Relaxed crystal structures

Mg7Hg8GeSi16As32 (I-4), relaxed in r2SCANh:
{"group": "I-4", "cell": {"a": 11.798, "c": 21.702}, "sites": [["Mg", "2a", 0, 0, 0], ["Mg", "4f", 0, 0.5, 0], ["Mg", "8g", 0.2498, 0.2501, 0.7508], ["Hg", "8g", 0.0004, 0.75, 0.8748], ["Hg", "8g", 0.0027, 0.7499, 0.3748], ["Ge", "2b", 0, 0, 0.5], ["Si", "2c", 0, 0.5, 0.25], ["Si", "2d", 0, 0.5, 0.75], ["Si", "4e", 0, 0, 0.2502], ["Si", "8g", 0.0001, 0.2498, 0.1253], ["Si", "8g", 0, 0.2509, 0.6248], ["Si", "8g", 0.248, 0.2481, 0.9997], ["As", "8g", 0.1053, 0.1277, 0.6887], ["As", "8g", 0.1055, 0.6265, 0.6884], ["As", "8g", 0.1059, 0.1273, 0.1892], ["As", "8g", 0.1059, 0.6265, 0.1885], ["As", "8g", 0.1215, 0.8571, 0.0618], ["As", "8g", 0.1224, 0.355, 0.0611], ["As", "8g", 0.1233, 0.3558, 0.5609], ["As", "8g", 0.1266, 0.8528, 0.5627]]}

Mg8Hg7GeSi16As32 (I-4), relaxed in r2SCANh:
{"group": "I-4", "cell": {"a": 11.806, "c": 21.646}, "sites": [["Mg", "8g", 0, 0.2496, 0.1252], ["Mg", "8g", 0.0006, 0.25, 0.6245], ["Hg", "2a", 0, 0, 0], ["Hg", "4f", 0, 0.5, 0.5005], ["Hg", "8g", 0.2494, 0.2497, 0.2498], ["Ge", "2b", 0, 0, 0.5], ["Si", "2c", 0, 0.5, 0.25], ["Si", "2d", 0, 0.5, 0.75], ["Si", "4e", 0, 0, 0.2505], ["Si", "8g", 0.0003, 0.2497, 0.8747], ["Si", "8g", 0, 0.7492, 0.3753], ["Si", "8g", 0.248, 0.7516, 0.9999], ["As", "8g", 0.1056, 0.123, 0.3144], ["As", "8g", 0.1058, 0.1231, 0.8131], ["As", "8g", 0.1057, 0.6228, 0.3138], ["As", "8g", 0.1058, 0.6231, 0.8137], ["As", "8g", 0.1257, 0.8567, 0.936], ["As", "8g", 0.1271, 0.3551, 0.9362], ["As", "8g", 0.1273, 0.3566, 0.4366], ["As", "8g", 0.1279, 0.853, 0.4368]]}

Mg8Hg8Si16BiAs31 (P1), relaxed in r2SCANh:
{"group": "P1", "cell": {"a": 11.789, "b": 11.825, "c": 13.751, "alpha": 115.59, "beta": 115.39, "gamma": 90.03}, "sites": [["Mg", "1a", 0, 0, 0], ["Mg", "1a", 0.03, 0.0269, 0.5225], ["Mg", "1a", 0.0292, 0.5267, 0.0223], ["Mg", "1a", 0.0299, 0.5286, 0.5227], ["Mg", "1a", 0.5281, 0.0284, 0.0234], ["Mg", "1a", 0.5346, 0.026, 0.5274], ["Mg", "1a", 0.529, 0.5274, 0.0213], ["Mg", "1a", 0.5296, 0.5252, 0.5219], ["Hg", "1a", 0.1502, 0.4179, 0.2843], ["Hg", "1a", 0.1541, 0.4038, 0.7678], ["Hg", "1a", 0.1571, 0.9025, 0.2743], ["Hg", "1a", 0.1559, 0.9045, 0.7723], ["Hg", "1a", 0.6525, 0.4, 0.272], ["Hg", "1a", 0.6556, 0.4024, 0.773], ["Hg", "1a", 0.6548, 0.8991, 0.272], ["Hg", "1a", 0.6524, 0.8996, 0.772], ["Si", "1a", 0.2792, 0.2816, 0.0147], ["Si", "1a", 0.4121, 0.1471, 0.2808], ["Si", "1a", 0.2809, 0.2767, 0.5239], ["Si", "1a", 0.4062, 0.1522, 0.7714], ["Si", "1a", 0.2803, 0.7761, 0.0231], ["Si", "1a", 0.4048, 0.6527, 0.2728], ["Si", "1a", 0.2798, 0.7786, 0.5235], ["Si", "1a", 0.4049, 0.6526, 0.7724], ["Si", "1a", 0.7786, 0.2779, 0.0228], ["Si", "1a", 0.9047, 0.1522, 0.2731], ["Si", "1a", 0.7818, 0.2758, 0.5224], ["Si", "1a", 0.9051, 0.1531, 0.7714], ["Si", "1a", 0.7786, 0.7761, 0.0236], ["Si", "1a", 0.9029, 0.6528, 0.2728], ["Si", "1a", 0.78, 0.7761, 0.523], ["Si", "1a", 0.9045, 0.6487, 0.7709], ["Bi", "1a", 0.2175, 0.2043, 0.1403], ["As", "1a", 0.0915, 0.3214, 0.4037], ["As", "1a", 0.4488, 0.4681, 0.1455], ["As", "1a", 0.3499, 0.1078, 0.407], ["As", "1a", 0.236, 0.2112, 0.6454], ["As", "1a", 0.0897, 0.3242, 0.8941], ["As", "1a", 0.4475, 0.4656, 0.6458], ["As", "1a", 0.3464, 0.1121, 0.8981], ["As", "1a", 0.2351, 0.7109, 0.1453], ["As", "1a", 0.0909, 0.821, 0.3996], ["As", "1a", 0.4494, 0.9627, 0.1466], ["As", "1a", 0.3477, 0.6134, 0.4029], ["As", "1a", 0.236, 0.7123, 0.6457], ["As", "1a", 0.0918, 0.8158, 0.895], ["As", "1a", 0.4473, 0.965, 0.646], ["As", "1a", 0.3456, 0.6101, 0.8991], ["As", "1a", 0.7355, 0.2111, 0.1453], ["As", "1a", 0.5938, 0.3196, 0.4018], ["As", "1a", 0.9442, 0.4676, 0.145], ["As", "1a", 0.845, 0.1078, 0.3987], ["As", "1a", 0.7364, 0.2123, 0.6452], ["As", "1a", 0.5915, 0.3225, 0.8999], ["As", "1a", 0.9457, 0.4644, 0.6422], ["As", "1a", 0.8402, 0.1116, 0.8956], ["As", "1a", 0.7341, 0.7101, 0.145], ["As", "1a", 0.5926, 0.8211, 0.4008], ["As", "1a", 0.9461, 0.9632, 0.1477], ["As", "1a", 0.8442, 0.6089, 0.3992], ["As", "1a", 0.7359, 0.7107, 0.6459], ["As", "1a", 0.5915, 0.8223, 0.9016], ["As", "1a", 0.9467, 0.9652, 0.6451], ["As", "1a", 0.8457, 0.6105, 0.9004]]}

Mg8Hg7CdSi16As32 (I-4), relaxed in r2SCANh:
{"group": "I-4", "cell": {"a": 11.773, "c": 21.711}, "sites": [["Mg", "8g", 0.0001, 0.2498, 0.125], ["Mg", "8g", 0.0007, 0.2501, 0.6249], ["Hg", "2a", 0, 0, 0], ["Hg", "4f", 0, 0.5, 0], ["Hg", "8g", 0.2499, 0.25, 0.2501], ["Cd", "2b", 0, 0, 0.5], ["Si", "2c", 0, 0.5, 0.25], ["Si", "2d", 0, 0.5, 0.75], ["Si", "4e", 0, 0, 0.2501], ["Si", "8g", 0.0001, 0.25, 0.875], ["Si", "8g", 0.0002, 0.7498, 0.375], ["Si", "8g", 0.2498, 0.75, 0.9999], ["As", "8g", 0.1058, 0.1229, 0.3139], ["As", "8g", 0.1058, 0.1229, 0.8137], ["As", "8g", 0.1059, 0.6228, 0.3137], ["As", "8g", 0.1058, 0.6231, 0.8136], ["As", "8g", 0.1272, 0.356, 0.4363], ["As", "8g", 0.1273, 0.3559, 0.9363], ["As", "8g", 0.1267, 0.8555, 0.4365], ["As", "8g", 0.1269, 0.8559, 0.9363]]}

Mg7Hg8Si17As32 (I-4), no spin, relaxed in r2SCANh:
{"group": "I-4", "cell": {"a": 11.86, "c": 21.424}, "sites": [["Mg", "2a", 0, 0, 0], ["Mg", "4f", 0, 0.5, 0.0001], ["Mg", "8g", 0.25, 0.2499, 0.7508], ["Hg", "8g", 0.0009, 0.7493, 0.8743], ["Hg", "8g", 0.0016, 0.7506, 0.376], ["Si", "2b", 0, 0, 0.5], ["Si", "2c", 0, 0.5, 0.25], ["Si", "2d", 0, 0.5, 0.75], ["Si", "4e", 0, 0, 0.2503], ["Si", "8g", -0.0001, 0.2494, 0.1253], ["Si", "8g", 0.001, 0.2492, 0.6243], ["Si", "8g", 0.2482, 0.2482, 0.9999], ["As", "8g", 0.1057, 0.1269, 0.6887], ["As", "8g", 0.1049, 0.6275, 0.6883], ["As", "8g", 0.1056, 0.1273, 0.1895], ["As", "8g", 0.106, 0.6262, 0.1882], ["As", "8g", 0.1225, 0.8573, 0.0621], ["As", "8g", 0.1223, 0.3544, 0.061], ["As", "8g", 0.1233, 0.3554, 0.5609], ["As", "8g", 0.1228, 0.8561, 0.5596]]}

Mg8Hg8Si16SbAs31 (P1), relaxed in r2SCANh:
{"group": "P1", "cell": {"a": 11.786, "b": 11.806, "c": 13.738, "alpha": 115.57, "beta": 115.42, "gamma": 90}, "sites": [["Mg", "1a", 0, 0, 0], ["Mg", "1a", 0.0194, 0.0165, 0.5139], ["Mg", "1a", 0.0189, 0.5165, 0.014], ["Mg", "1a", 0.0195, 0.5181, 0.5143], ["Mg", "1a", 0.5182, 0.0177, 0.0145], ["Mg", "1a", 0.5229, 0.0162, 0.5176], ["Mg", "1a", 0.5189, 0.5173, 0.0128], ["Mg", "1a", 0.5187, 0.5156, 0.5133], ["Hg", "1a", 0.1406, 0.3996, 0.2698], ["Hg", "1a", 0.1439, 0.3927, 0.7605], ["Hg", "1a", 0.1455, 0.8917, 0.2648], ["Hg", "1a", 0.1447, 0.893, 0.7639], ["Hg", "1a", 0.6427, 0.3899, 0.2634], ["Hg", "1a", 0.6448, 0.392, 0.7645], ["Hg", "1a", 0.6448, 0.8893, 0.2639], ["Hg", "1a", 0.6424, 0.8893, 0.7631], ["Si", "1a", 0.2695, 0.2705, 0.0075], ["Si", "1a", 0.4012, 0.1377, 0.271], ["Si", "1a", 0.27, 0.2667, 0.515], ["Si", "1a", 0.3953, 0.1415, 0.7628], ["Si", "1a", 0.2696, 0.766, 0.0143], ["Si", "1a", 0.3943, 0.6423, 0.2645], ["Si", "1a", 0.2692, 0.7676, 0.5144], ["Si", "1a", 0.3944, 0.6422, 0.7639], ["Si", "1a", 0.7684, 0.2671, 0.014], ["Si", "1a", 0.8944, 0.142, 0.2648], ["Si", "1a", 0.7713, 0.2661, 0.5144], ["Si", "1a", 0.8944, 0.1422, 0.7633], ["Si", "1a", 0.7686, 0.7662, 0.0148], ["Si", "1a", 0.8932, 0.642, 0.2642], ["Si", "1a", 0.7694, 0.766, 0.5144], ["Si", "1a", 0.8941, 0.6395, 0.7631], ["Sb", "1a", 0.2159, 0.197, 0.1339], ["As", "1a", 0.081, 0.3114, 0.3943], ["As", "1a", 0.4384, 0.4576, 0.1369], ["As", "1a", 0.3379, 0.0979, 0.3965], ["As", "1a", 0.2253, 0.2007, 0.6366], ["As", "1a", 0.0795, 0.3131, 0.8871], ["As", "1a", 0.4369, 0.4552, 0.6371], ["As", "1a", 0.3355, 0.1007, 0.8894], ["As", "1a", 0.2248, 0.7007, 0.1367], ["As", "1a", 0.0805, 0.8106, 0.3911], ["As", "1a", 0.4387, 0.9527, 0.1376], ["As", "1a", 0.3356, 0.6013, 0.3927], ["As", "1a", 0.2254, 0.7018, 0.637], ["As", "1a", 0.081, 0.8075, 0.8883], ["As", "1a", 0.4366, 0.9544, 0.6369], ["As", "1a", 0.335, 0.5997, 0.8906], ["As", "1a", 0.7251, 0.2006, 0.1366], ["As", "1a", 0.5833, 0.3101, 0.3932], ["As", "1a", 0.9347, 0.4562, 0.1366], ["As", "1a", 0.8347, 0.0981, 0.3907], ["As", "1a", 0.7258, 0.2018, 0.6369], ["As", "1a", 0.5809, 0.3117, 0.8912], ["As", "1a", 0.9359, 0.4547, 0.6349], ["As", "1a", 0.8306, 0.1002, 0.8877], ["As", "1a", 0.7243, 0.7, 0.1365], ["As", "1a", 0.5818, 0.8109, 0.3921], ["As", "1a", 0.9358, 0.9536, 0.1385], ["As", "1a", 0.8339, 0.5988, 0.3908], ["As", "1a", 0.7252, 0.7002, 0.6369], ["As", "1a", 0.581, 0.8117, 0.8925], ["As", "1a", 0.9362, 0.9548, 0.6365], ["As", "1a", 0.8352, 0.6, 0.8918]]}

Mg7Hg8SnSi16As32 (I-4), relaxed in r2SCANh:
{"group": "I-4", "cell": {"a": 11.913, "c": 21.395}, "sites": [["Mg", "2a", 0, 0, 0], ["Mg", "4f", 0, 0.5, 0], ["Mg", "8g", 0.2497, 0.2501, 0.2485], ["Hg", "8g", 0.0013, 0.7495, 0.1254], ["Hg", "8g", 0.0059, 0.7472, 0.6263], ["Sn", "2b", 0, 0, 0.5], ["Si", "2c", 0, 0.5, 0.25], ["Si", "2d", 0, 0.5, 0.75], ["Si", "4e", 0, 0, 0.2504], ["Si", "8g", 0.0004, 0.249, 0.8745], ["Si", "8g", 0.0002, 0.7478, 0.3749], ["Si", "8g", 0.2459, 0.2459, 0.001], ["As", "8g", 0.1044, 0.1283, 0.3113], ["As", "8g", 0.105, 0.6255, 0.3113], ["As", "8g", 0.1047, 0.6265, 0.8115], ["As", "8g", 0.1057, 0.1274, 0.8101], ["As", "8g", 0.12, 0.859, 0.9376], ["As", "8g", 0.1217, 0.3533, 0.9395], ["As", "8g", 0.1235, 0.3552, 0.4396], ["As", "8g", 0.1333, 0.8478, 0.4339]]}

Mg7Hg8SnSi16As32 (I-4), relaxed in HSEsol:
{"group": "I-4", "cell": {"a": 11.845, "c": 21.276}, "sites": [["Mg", "2a", 0, 0, 0], ["Mg", "4f", 0, 0.5, 0], ["Mg", "8g", 0.2498, 0.2501, 0.2483], ["Hg", "8g", 0.0015, 0.7498, 0.1254], ["Hg", "8g", 0.0057, 0.7473, 0.6263], ["Sn", "2b", 0, 0, 0.5], ["Si", "2c", 0, 0.5, 0.25], ["Si", "2d", 0, 0.5, 0.75], ["Si", "4e", 0, 0, 0.2502], ["Si", "8g", 0.0003, 0.2491, 0.8746], ["Si", "8g", 0.0001, 0.2519, 0.3749], ["Si", "8g", 0.246, 0.246, 0.001], ["As", "8g", 0.105, 0.1276, 0.3113], ["As", "8g", 0.1054, 0.6251, 0.3117], ["As", "8g", 0.1052, 0.6259, 0.8117], ["As", "8g", 0.1062, 0.127, 0.8103], ["As", "8g", 0.1209, 0.8593, 0.9374], ["As", "8g", 0.1222, 0.3538, 0.9394], ["As", "8g", 0.1242, 0.3555, 0.4394], ["As", "8g", 0.1334, 0.8487, 0.4338]]}

Mg8Hg7ZnSi16As32 (I-4), relaxed in r2SCANh:
{"group": "I-4", "cell": {"a": 11.731, "c": 21.736}, "sites": [["Mg", "8g", 0.0008, 0.2501, 0.125], ["Mg", "8g", 0.0017, 0.2484, 0.624], ["Hg", "2a", 0, 0, 0], ["Hg", "4f", 0, 0.5, 0.0002], ["Hg", "8g", 0.2494, 0.2497, 0.7503], ["Zn", "2b", 0, 0, 0.5], ["Si", "2c", 0, 0.5, 0.25], ["Si", "2d", 0, 0.5, 0.75], ["Si", "4e", 0, 0, 0.2497], ["Si", "8g", 0.0003, 0.2479, 0.3755], ["Si", "8g", 0.0003, 0.7495, 0.8753], ["Si", "8g", 0.2473, 0.2476, 0.4997], ["As", "8g", 0.1056, 0.1227, 0.8143], ["As", "8g", 0.1056, 0.6243, 0.3139], ["As", "8g", 0.1066, 0.1224, 0.3134], ["As", "8g", 0.1065, 0.6226, 0.8139], ["As", "8g", 0.1197, 0.862, 0.4399], ["As", "8g", 0.1271, 0.3559, 0.4358], ["As", "8g", 0.1276, 0.3566, 0.9363], ["As", "8g", 0.1289, 0.854, 0.9367]]}

Mg8Hg7PbSi16As32 (I-4), relaxed in r2SCANh:
{"group": "I-4", "cell": {"a": 11.854, "c": 21.638}, "sites": [["Mg", "8g", 0.0004, 0.2493, 0.1249], ["Mg", "8g", 0.001, 0.2525, 0.6264], ["Hg", "2a", 0, 0, 0], ["Hg", "4f", 0, 0.5, 0.5008], ["Hg", "8g", 0.2488, 0.7505, 0.2497], ["Pb", "2b", 0, 0, 0.5], ["Si", "2c", 0, 0.5, 0.25], ["Si", "2d", 0, 0.5, 0.75], ["Si", "4e", 0, 0, 0.2506], ["Si", "8g", 0.001, 0.2533, 0.3745], ["Si", "8g", 0.001, 0.7508, 0.8747], ["Si", "8g", 0.246, 0.2464, 0.9993], ["As", "8g", 0.1045, 0.3762, 0.8133], ["As", "8g", 0.1045, 0.8763, 0.3146], ["As", "8g", 0.1062, 0.379, 0.3133], ["As", "8g", 0.1061, 0.8769, 0.8127], ["As", "8g", 0.1234, 0.1417, 0.936], ["As", "8g", 0.1271, 0.6436, 0.437], ["As", "8g", 0.1272, 0.6455, 0.9364], ["As", "8g", 0.1378, 0.1547, 0.431]]}

Mg8Hg7PbSi16As32 (I-4), relaxed in HSEsol:
{"group": "I-4", "cell": {"a": 11.782, "c": 21.527}, "sites": [["Mg", "8g", 0.0007, 0.2494, 0.125], ["Mg", "8g", 0.0012, 0.2524, 0.6263], ["Hg", "2a", 0, 0, 0], ["Hg", "4f", 0, 0.5, 0.5009], ["Hg", "8g", 0.2486, 0.7507, 0.2496], ["Pb", "2b", 0, 0, 0.5], ["Si", "2c", 0, 0.5, 0.25], ["Si", "2d", 0, 0.5, 0.75], ["Si", "4e", 0, 0, 0.2507], ["Si", "8g", 0.001, 0.2534, 0.3747], ["Si", "8g", 0.0008, 0.7508, 0.8746], ["Si", "8g", 0.2456, 0.246, 0.9993], ["As", "8g", 0.1051, 0.3758, 0.8131], ["As", "8g", 0.1047, 0.8757, 0.3145], ["As", "8g", 0.1065, 0.8762, 0.8124], ["As", "8g", 0.1065, 0.3784, 0.3132], ["As", "8g", 0.1229, 0.1409, 0.936], ["As", "8g", 0.1266, 0.6432, 0.4373], ["As", "8g", 0.1266, 0.6453, 0.9366], ["As", "8g", 0.1377, 0.1546, 0.4312]]}
